Relaxed crystal structures

Zr5Ga2C3 (R-3m), relaxed in PBEsol:
{"group": "R-3m", "cell": {"a": 3.308, "c": 50.194}, "sites": [["Zr", "3a", 0, 0, 0], ["Zr", "6c", 0, 0, 0.1917], ["Zr", "6c", 0, 0, 0.282], ["Ga", "6c", 0, 0, 0.0967], ["C", "3b", 0, 0, 0.5], ["C", "6c", 0, 0, 0.3613]]}
